Relaxed structures: P4/nmm LaSF(001) on F-43m GaAs(100)

2 cells of LaSF(001) on 2 of GaAs(100), with [1-10] along [001]; the film is strained by −1.1% and −1.1% in the plane and +1.2% along its normal. The learned potential PET-MAD placed the film on the substrate, for up to three pairs of terminations. DFT then relaxed up to 6 Å on each side of the interface, with the rest of the substrate held and the rest of the film rigid, and the same atoms of each slab alone.

The interface (16 As, 12 F, 16 Ga, 12 La and 12 S atoms), relaxed in r2SCAN+rVV10:
68
Lattice="3.9949 3.9949 0 -3.9949 3.9949 0 0 0 56" pbc="T T F"
Ga -3.994 3.994 7.236
As -0.006 2.286 7.331
As -0.003 5.702 7.33
Ga 1.994 1.995 8.838
Ga 1.993 5.991 8.837
As -2 3.992 10.286
As 1.999 3.991 10.284
Ga 0 0 11.693
Ga 0 3.995 11.693
As 0 1.998 13.105
As 0 5.992 13.105
Ga -1.998 1.998 14.518
Ga 1.998 1.998 14.518
As -1.998 3.995 15.93
As 1.997 3.995 15.93
Ga 0 0 17.343
Ga 0 3.995 17.343
As 0 1.998 18.755
As 0 5.992 18.755
Ga -1.998 1.998 20.168
Ga 1.998 1.998 20.168
As -1.998 3.995 21.58
As 1.997 3.995 21.58
Ga 0 0.002 23.006
Ga -0.001 3.997 22.985
As -0.004 2.016 24.405
As -0.004 5.979 24.405
Ga -2.002 2.002 25.834
Ga 1.993 2.002 25.834
As -2.288 3.999 27.275
As 2.275 4 27.276
Ga -0.007 3.999 27.793
S -0.008 2.131 29.634
S -0.008 5.869 29.634
La -2.033 4 30.528
La 2.017 4 30.529
F 1.989 2.003 32.131
F 3.986 4 32.099
F 1.989 5.998 32.131
F -0.009 4 32.173
La -0.009 2.013 33.751
La -0.009 5.988 33.751
S -2.006 4 34.591
S 1.989 4 34.591
S -0.009 2.002 36.699
S -0.009 5.997 36.699
La -2.007 4 37.545
La 1.989 4 37.545
F 1.989 2.003 39.156
F -0.009 4 39.153
F 3.986 4 39.153
F 1.989 5.998 39.156
La -0.009 2.002 40.764
La -0.009 5.997 40.764
S -2.006 4 41.609
S 1.989 4 41.609
S -0.009 2.002 43.718
S -0.009 5.997 43.718
La -2.009 3.998 44.563
La 1.986 3.998 44.563
F 1.99 2.002 46.185
F -0.006 3.997 46.183
F 3.989 3.997 46.183
F 1.99 5.997 46.185
La -0.011 2.002 47.817
La -0.011 5.997 47.817
S -2.009 4.005 48.735
S 1.986 4.005 48.735

The strained slab of P4/nmm LaSF(001) alone (12 F, 12 La and 12 S atoms), relaxed in r2SCAN+rVV10:
36
Lattice="3.9949 3.9949 0 -3.9949 3.9949 0 0 0 33.6" pbc="T T F"
S -0.019 2.006 7.247
S -0.019 6.001 7.247
La -2.016 4.003 8.169
La 1.978 4.003 8.17
F 1.979 2.005 9.78
F -0.019 4.003 9.78
F 3.976 4.003 9.78
F 1.979 6 9.78
La -0.019 2.006 11.391
La -0.019 6.001 11.391
S -2.016 4.003 12.238
S 1.979 4.003 12.238
S -0.019 2.005 14.347
S -0.019 6 14.347
La -2.016 4.003 15.192
La 1.979 4.003 15.192
F 1.979 2.006 16.803
F -0.019 4.003 16.8
F 3.976 4.003 16.8
F 1.979 6.001 16.803
La -0.019 2.006 18.411
La -0.019 6 18.411
S -2.016 4.003 19.256
S 1.979 4.003 19.256
S -0.019 2.005 21.365
S -0.019 6 21.365
La -2.019 4.001 22.21
La 1.976 4.001 22.21
F 1.98 2.005 23.832
F -0.016 4 23.83
F 3.979 4 23.83
F 1.98 6 23.832
La -0.021 2.005 25.464
La -0.021 6 25.464
S -2.019 4.008 26.382
S 1.976 4.008 26.382

The interface (16 As, 12 F, 16 Ga, 12 La and 12 S atoms), relaxed in r2SCAN+rVV10:
68
Lattice="3.9949 3.9949 0 -3.9949 3.9949 0 0 0 60.48" pbc="T T F"
As 0.002 5.972 7.938
Ga -1.498 5.989 9.724
Ga 1.494 5.989 9.73
As -1.999 3.994 11.05
As 1.998 3.991 11.051
Ga 0 0.022 12.483
Ga -0.001 3.974 12.482
As 0 1.998 13.898
As 0 5.992 13.898
Ga -1.998 1.998 15.31
Ga 1.998 1.998 15.31
As -1.998 3.995 16.723
As 1.997 3.995 16.723
Ga 0 0 18.135
Ga 0 3.995 18.135
As 0 1.998 19.547
As 0 5.992 19.547
Ga -1.998 1.998 20.96
Ga 1.998 1.998 20.96
As -1.998 3.995 22.372
As 1.997 3.995 22.372
Ga 0 0 23.785
Ga 0 3.995 23.785
As -0.023 1.997 25.204
As 0.028 5.992 25.189
Ga -1.981 5.992 26.555
Ga 1.982 5.992 26.668
As 2.073 3.937 28.04
As -1.922 4.053 28.04
Ga 0.084 0.464 29.394
Ga 0.084 3.53 29.394
As -0.684 1.997 31.016
S -1.643 4.023 33.352
S 2.352 3.967 33.352
La 0.366 1.997 34.202
La 0.364 5.992 34.304
F -1.626 1.997 35.86
F -3.624 3.994 35.867
F 0.371 3.995 35.867
F -1.623 5.992 35.876
La -1.622 3.995 37.476
La 2.373 3.995 37.476
S 0.378 1.997 38.324
S 0.378 5.992 38.324
S -1.62 3.994 40.433
S 2.375 3.994 40.433
La 0.378 1.997 41.278
La 0.378 5.992 41.278
F -1.62 1.997 42.886
F -3.617 3.995 42.889
F 0.378 3.995 42.889
F -1.62 5.992 42.886
La -1.62 3.995 44.497
La 2.375 3.994 44.497
S 0.378 1.997 45.342
S 0.378 5.992 45.342
S -1.62 3.994 47.451
S 2.375 3.994 47.451
La 0.376 1.995 48.296
La 0.376 5.99 48.296
F -1.617 1.994 49.916
F -3.616 3.994 49.918
F 0.379 3.994 49.918
F -1.617 5.989 49.916
La -1.622 3.994 51.55
La 2.373 3.994 51.55
S 0.375 2.002 52.468
S 0.375 5.997 52.468
